Relaxed structures from a DFT study of the aqueous oxidation of the Si-Si bond of SiH2(OH)-SiH3 (a cluster model of silicon) by H2O2; 3 further explicit waters, multistep oxidation

They can include metastable forms and fragments. Learned potentials proposed many of the starting structures.

The reactants' complex (14 H, 6 O and 2 Si atoms, singlet), relaxed in B3LYP-D4 in a continuum of water:
22
pbc="F F F"
O 0.933 -1.539 0.08
Si 1.593 -1.333 -1.435
Si 1.644 0.939 -2.045
O -2.218 -1.074 -0.765
O -1.72 -1.587 0.489
O -2.257 1.592 -0.232
O 1.336 0.327 1.915
O -1.383 0.589 2.202
H 1.164 -0.869 0.79
H 0.747 -2.12 -2.365
H 2.973 -1.893 -1.48
H 2.159 1.081 -3.434
H 2.534 1.707 -1.134
H 0.284 1.536 -1.982
H -2.233 -0.088 -0.615
H -0.739 -1.652 0.32
H -1.943 1.493 0.694
H -1.535 2.045 -0.696
H 0.391 0.482 2.159
H 1.763 0.015 2.728
H -1.629 -0.256 1.761
H -1.864 0.606 3.044

The products' complex (14 H, 6 O and 2 Si atoms, singlet), relaxed in B3LYP-D4 in a continuum of water:
22
pbc="F F F"
O 1.089 0.318 -1.648
Si 0.203 -0.958 -2.186
Si -1.08 -2.258 0.414
O -0.194 2.549 -1.087
O -0.816 -1.516 -1.031
O 0.438 0.622 2.539
O -1.585 1.723 1.088
O 2.418 0.002 0.758
H 0.608 1.187 -1.481
H -0.638 -0.559 -3.335
H 1.178 -2.01 -2.543
H -1.697 -3.583 0.167
H 0.196 -2.433 1.147
H -2.007 -1.422 1.212
H -0.812 2.828 -1.78
H -0.763 2.279 -0.317
H 0.217 -0.199 3.004
H 1.171 0.379 1.918
H -2.222 1.027 0.868
H -0.888 1.272 1.631
H 2.02 0.135 -0.134
H 3.165 0.617 0.798

An intermediate (14 H, 6 O and 2 Si atoms, singlet), relaxed in B3LYP-D4 in a continuum of water:
22
pbc="F F F"
O -1.828 -1.218 -0.223
Si -0.716 -1.552 1.052
Si 0.551 0.063 2.228
O 0.335 -2.315 -1.459
O 0.618 -1.439 -0.324
O -1.594 1.039 -1.733
O 2.184 2.579 -0.307
O 0.947 0.67 -1.597
H -2.753 -1.301 0.054
H -1.823 -1.483 2.129
H -0.353 -2.985 1.258
H 0.636 -0.395 3.646
H -0.19 1.359 2.248
H 1.942 0.373 1.787
H -0.607 -2.11 -1.631
H -1.773 0.212 -1.214
H -0.029 0.936 -1.737
H -1.977 0.884 -2.61
H 1.571 3.267 -0.002
H 2.577 2.223 0.507
H 0.873 -0.211 -0.998
H 1.408 1.405 -1.074

An intermediate (14 H, 6 O and 2 Si atoms, singlet), relaxed in B3LYP-D4 in a continuum of water:
22
pbc="F F F"
O -0.863 2.409 0.038
Si -0.464 0.439 1.289
Si 1.721 0.938 0.583
O -1.217 -1.651 2.704
O -0.026 -1.039 2.128
O 0.007 -1.218 -2.32
O -0.983 1.345 -2.433
O 0.679 -2.655 -0.047
H -1.721 2.802 0.264
H -1.042 1.269 2.368
H -1.466 -0.07 0.331
H 2.162 2.207 1.22
H 1.775 1.108 -0.891
H 2.68 -0.13 0.967
H -1.054 -1.545 3.659
H -0.619 0.427 -2.363
H 0.235 -1.704 -1.49
H -0.567 -1.823 -2.813
H -0.401 1.797 -3.062
H -0.949 2.101 -0.905
H 0.478 -2.193 0.796
H 1.636 -2.812 -0.022
